Relaxed crystal structures

PbLu2S4 (Pnma), relaxed in r2SCAN:
{"group": "Pnma", "cell": {"a": 12.059, "b": 3.889, "c": 14.047}, "sites": [["Lu", "4c", 0.4141, 0.25, 0.0956], ["Lu", "4c", 0.4396, 0.25, 0.6143], ["Pb", "4c", 0.7475, 0.25, 0.6675], ["S", "4c", 0.2027, 0.25, 0.1648], ["S", "4c", 0.1234, 0.25, 0.4677], ["S", "4c", 0.539, 0.25, 0.7828], ["S", "4c", 0.4116, 0.25, 0.4268]]}

PbBi2S4 (Pnma), relaxed in r2SCAN:
{"group": "Pnma", "cell": {"a": 12.216, "b": 4.051, "c": 14.763}, "sites": [["Bi", "4c", 0.4237, 0.25, 0.1029], ["Bi", "4c", 0.4267, 0.25, 0.6081], ["Pb", "4c", 0.773, 0.25, 0.6629], ["S", "4c", 0.2234, 0.25, 0.1924], ["S", "4c", 0.1389, 0.25, 0.4768], ["S", "4c", 0.4965, 0.25, 0.7872], ["S", "4c", 0.4269, 0.25, 0.4133]]}

BaBi2S4 (Pnma), relaxed in r2SCAN:
{"group": "Pnma", "cell": {"a": 12.548, "b": 4.127, "c": 14.859}, "sites": [["Bi", "4c", 0.4213, 0.25, 0.0998], ["Bi", "4c", 0.4367, 0.25, 0.6097], ["Ba", "4c", 0.7604, 0.25, 0.6659], ["S", "4c", 0.2027, 0.25, 0.1686], ["S", "4c", 0.1242, 0.25, 0.4672], ["S", "4c", 0.5276, 0.25, 0.7843], ["S", "4c", 0.4108, 0.25, 0.4223]]}

BaLaBiSeS3 (Pnma), relaxed in r2SCAN:
{"group": "Pnma", "cell": {"a": 11.965, "b": 4.282, "c": 15.284}, "sites": [["Bi", "4c", 0.4348, 0.25, 0.116], ["La", "4c", 0.3914, 0.25, 0.5971], ["Ba", "4c", 0.7321, 0.25, 0.6574], ["S", "4c", 0.2325, 0.25, 0.1897], ["Se", "4c", 0.1602, 0.25, 0.4941], ["S", "4c", 0.4955, 0.25, 0.7818], ["S", "4c", 0.4473, 0.25, 0.4138]]}

PbLuInS4 (Pnma), relaxed in r2SCAN:
{"group": "Pnma", "cell": {"a": 11.783, "b": 3.889, "c": 14.043}, "sites": [["In", "4c", 0.4211, 0.25, 0.1012], ["Lu", "4c", 0.4368, 0.25, 0.6095], ["Pb", "4c", 0.7687, 0.25, 0.6627], ["S", "4c", 0.2103, 0.25, 0.1652], ["S", "4c", 0.1244, 0.25, 0.4739], ["S", "4c", 0.5199, 0.25, 0.7875], ["S", "4c", 0.4131, 0.25, 0.4226]]}

PbLuInS4 (Pnma), relaxed in r2SCAN:
{"group": "Pnma", "cell": {"a": 12.006, "b": 3.88, "c": 13.852}, "sites": [["Lu", "4c", 0.4159, 0.25, 0.0985], ["In", "4c", 0.4329, 0.25, 0.6131], ["Pb", "4c", 0.7444, 0.25, 0.661], ["S", "4c", 0.2021, 0.25, 0.1638], ["S", "4c", 0.1237, 0.25, 0.4707], ["S", "4c", 0.5365, 0.25, 0.7783], ["S", "4c", 0.411, 0.25, 0.4296]]}

PbLaLuS4 (Pnma), relaxed in r2SCAN:
{"group": "Pnma", "cell": {"a": 11.566, "b": 4.085, "c": 14.72}, "sites": [["Lu", "4c", 0.4489, 0.25, 0.1058], ["La", "4c", 0.3879, 0.25, 0.5998], ["Pb", "4c", 0.7398, 0.25, 0.6627], ["S", "4c", 0.2487, 0.25, 0.1935], ["S", "4c", 0.1418, 0.25, 0.4981], ["S", "4c", 0.4804, 0.25, 0.7931], ["S", "4c", 0.4403, 0.25, 0.4108]]}

BaLuBiS4 (Pnma), relaxed in PBEsol:
{"group": "Pnma", "cell": {"a": 12.211, "b": 3.992, "c": 14.436}, "sites": [["Bi", "4c", 0.4183, 0.25, 0.1024], ["Lu", "4c", 0.4384, 0.25, 0.605], ["Ba", "4c", 0.7587, 0.25, 0.6675], ["S", "4c", 0.1927, 0.25, 0.1629], ["S", "4c", 0.1265, 0.25, 0.4665], ["S", "4c", 0.5255, 0.25, 0.7767], ["S", "4c", 0.4164, 0.25, 0.4243]]}

PbLaLuS4 (Pnma), relaxed in r2SCAN:
{"group": "Pnma", "cell": {"a": 11.971, "b": 3.973, "c": 14.647}, "sites": [["Lu", "4c", 0.4309, 0.25, 0.104], ["Pb", "4c", 0.4151, 0.25, 0.6121], ["La", "4c", 0.7499, 0.25, 0.6536], ["S", "4c", 0.241, 0.25, 0.1987], ["S", "4c", 0.1339, 0.25, 0.4826], ["S", "4c", 0.492, 0.25, 0.7983], ["S", "4c", 0.4095, 0.25, 0.4081]]}

PbLaLuS4 (Pnma), relaxed in PBEsol:
{"group": "Pnma", "cell": {"a": 11.763, "b": 3.934, "c": 14.455}, "sites": [["Lu", "4c", 0.431, 0.25, 0.1036], ["Pb", "4c", 0.4121, 0.25, 0.6103], ["La", "4c", 0.7495, 0.25, 0.6536], ["S", "4c", 0.2401, 0.25, 0.1992], ["S", "4c", 0.1363, 0.25, 0.4821], ["S", "4c", 0.4929, 0.25, 0.7973], ["S", "4c", 0.4103, 0.25, 0.4071]]}

PbLa2SeS3 (Pnma), relaxed in PBEsol:
{"group": "Pnma", "cell": {"a": 11.889, "b": 4.109, "c": 14.597}, "sites": [["Pb", "4c", 0.449, 0.25, 0.1066], ["La", "4c", 0.3862, 0.25, 0.5992], ["La", "4c", 0.7164, 0.25, 0.6644], ["S", "4c", 0.2395, 0.25, 0.1993], ["Se", "4c", 0.1873, 0.25, 0.4698], ["S", "4c", 0.4866, 0.25, 0.7797], ["S", "4c", 0.4477, 0.25, 0.4066]]}

PbLuInS4 (Pnma), relaxed in HSE06:
{"group": "Pnma", "cell": {"a": 12.003, "b": 3.888, "c": 13.826}, "sites": [["Lu", "4c", 0.4161, 0.25, 0.0988], ["In", "4c", 0.4319, 0.25, 0.6127], ["Pb", "4c", 0.7433, 0.25, 0.6612], ["S", "4c", 0.2014, 0.25, 0.1648], ["S", "4c", 0.1243, 0.25, 0.4709], ["S", "4c", 0.5373, 0.25, 0.7767], ["S", "4c", 0.4115, 0.25, 0.4299]]}
